Relaxed surfaces of Tc4Al11 (P-1)

Miller indices refer to the conventional cell with roughly a = 5.2 Å, b = 5.2 Å, c = 9.0 Å, alpha = 74.8°, beta = 89.6°, gamma = 80.3°. A slab's termination, or an adsorbate's site, needn't be the most stable one. Unless it was free, the lattice is the bulk crystal's, which may come from another functional.

A (110) slab (33 Al and 12 Tc atoms), relaxed in r2SCAN:
45
Lattice="6.6729 0 0 1.876 8.7378 0 0 0 26.2894" pbc="T T F"
Al 7.336 3.538 7.438
Al 5.439 1.711 8.052
Al 2.911 8.044 8.343
Al 7.485 5.967 8.427
Al 3.092 3.485 8.58
Tc 5.501 4.096 8.978
Tc 1.075 1.727 9.128
Al 3.278 0.687 9.153
Al 5.258 6.695 9.425
Tc 7.327 8.32 9.512
Tc 2.939 5.968 9.794
Al 1.102 4.043 10.242
Al 5.624 2.014 10.636
Al 2.882 8.49 10.929
Al 4.063 4.071 11.075
Al 7.438 6.454 11.291
Al 2.145 2.105 11.618
Al 6.201 8.663 11.891
Al 4.136 6.526 12.161
Al 6.343 4.115 12.614
Tc 2.107 4.651 12.659
Tc 4.41 2.359 12.959
Al 6.601 1.254 13.145
Tc 2.119 0.149 13.331
Tc 6.298 6.595 13.63
Al 2.062 7.132 13.675
Al 4.268 4.72 14.128
Al 2.203 2.583 14.399
Al 4.384 0.403 14.671
Al 7.639 4.792 14.999
Al 4.341 7.176 15.214
Al 5.523 2.756 15.36
Al 0.905 0.494 15.654
Al 7.302 7.203 16.047
Tc 5.466 5.278 16.495
Tc 1.078 2.926 16.778
Al 3.147 4.552 16.864
Al 3.25 1.822 17.136
Tc 5.454 0.782 17.162
Tc 2.903 7.15 17.311
Al 5.312 7.761 17.71
Al 5.494 3.203 17.947
Al 7.593 5.28 17.862
Al 1.089 0.798 18.237
Al 7.741 7.708 18.852

A (110) slab (33 Al and 12 Tc atoms), relaxed in r2SCAN:
45
Lattice="6.6729 0 0 1.876 8.7378 0 0 0 25.6669" pbc="T T F"
Al 7.725 6.426 7.345
Al 2.181 2.331 7.73
Al 6.186 8.732 7.92
Al 3.976 6.613 8.157
Al 6.441 3.966 8.262
Tc 2.164 4.701 8.691
Al 6.598 1.193 8.766
Tc 4.437 2.371 8.844
Tc 2.126 0.188 9.244
Tc 6.275 6.638 9.421
Al 2.038 7.209 9.719
Al 4.498 4.706 9.838
Al 2.237 2.583 10.32
Al 4.379 0.444 10.552
Al 7.359 4.723 10.749
Al 4.341 7.187 11.098
Al 5.463 2.735 11.29
Al 0.951 0.554 11.599
Al 7.265 7.19 11.952
Al 3.009 4.75 12.076
Tc 5.44 5.278 12.394
Tc 1.046 2.982 12.63
Al 3.228 1.881 12.833
Tc 5.411 0.78 13.037
Tc 2.892 7.223 13.272
Al 5.323 7.751 13.591
Al 7.741 5.311 13.715
Al 5.506 3.209 14.068
Al 0.993 1.028 14.377
Al 3.992 5.314 14.569
Al 7.646 7.778 14.918
Al 2.077 3.319 15.115
Al 4.219 1.18 15.347
Al 3.834 7.794 15.829
Al 6.294 5.292 15.947
Tc 2.057 5.862 16.246
Tc 4.331 3.575 16.423
Tc 2.02 1.392 16.823
Al 6.531 2.57 16.901
Tc 6.169 7.799 16.976
Al 1.892 8.535 17.405
Al 4.357 5.888 17.51
Al 2.146 3.768 17.747
Al 4.276 1.432 17.937
Al 7.281 6.074 18.322

A (111) slab (33 Al and 12 Tc atoms), relaxed in r2SCAN with the first 17 atoms held:
45
Lattice="6.6729 0 0 -1.4244 8.9763 0 0 0 25.9052" pbc="T T F"
Al -0.476 5.061 10.964
Al 4.392 0.553 11.198
Tc 6.278 2.467 11.596
Al 4.04 7.159 11.63
Al 0.739 0.209 11.978
Al 2.022 2.915 12.001
Tc 3.982 4.639 12.348
Al 1.804 5.733 12.641
Tc -0.374 6.827 12.934
Al 4.293 2.28 13.304
Al 1.585 8.55 13.281
Tc 5.427 0.022 13.685
Al -0.432 4.306 13.651
Al 0.64 1.936 14.084
Al 4.084 6.404 14.318
Al 2.824 3.98 14.708
Al -0.405 8.448 14.941
Al 2.93 6.029 7.486
Al 5.244 4.285 7.94
Tc 2.916 3.583 8.143
Al 3.985 1.286 8.186
Al 0.679 8.243 8.184
Tc 0.634 5.686 8.639
Al 5.159 6.891 8.796
Tc 2.962 7.912 9.204
Al 0.757 3.259 9.442
Al 6.382 0.614 9.453
Tc 2.115 1.106 9.976
Al 2.876 5.338 10.019
Al 4.11 3.046 10.299
Al 0.816 7.43 10.64
Tc 2.908 1.401 15.304
Al 0.745 6.095 15.252
Al 5.354 1.778 15.813
Al 2.77 8.159 15.761
Tc 0.638 3.543 16.086
Al 5.084 4.459 16.502
Tc 2.975 5.748 16.662
Al 0.954 1.198 17.154
Tc 0.664 7.891 17.226
Al 5.031 7.158 17.305
Al 2.772 3.309 17.416
Al 0.65 5.412 17.788
Al 3.554 0.909 17.881
Al 2.641 7.331 18.534

A (001) slab (22 Al and 8 Tc atoms), relaxed in r2SCAN with the first 14 atoms held:
30
Lattice="5.1067 0 0 -0.7941 5.092 0 0 0 29.9356" pbc="T T F"
Al 3.772 4.746 11.485
Al 1.175 2.988 11.6
Tc 3.781 2.137 11.779
Tc 2.282 4.523 13.549
Al -0.22 3.672 13.729
Al 2.29 1.914 13.843
Al 4.839 1.104 14.092
Tc 0.889 2.693 15.844
Al 2.01 0.226 15.866
Al 3.375 3.548 15.886
Al 4.571 1.045 16.976
Al 2.025 1.865 18.086
Al -0.133 3.635 18.066
Tc 2.353 4.49 18.109
Tc 3.72 2.177 7.299
Al 1.13 2.807 7.277
Al 3.908 4.793 7.286
Al 2.254 0.471 8.242
Al 2.693 3.086 9.448
Al 4.821 1.34 9.47
Tc 0.069 3.961 9.475
Al 2.034 0.465 11.168
Al 4.233 1.061 19.876
Al 1.677 0.148 20.082
Al 3.472 3.59 20.275
Tc 0.995 2.671 20.401
Tc 0.135 0.089 22.105
Al 2.318 1.473 22.381
Al 2.033 4.097 22.464
Al -0.353 2.622 22.622
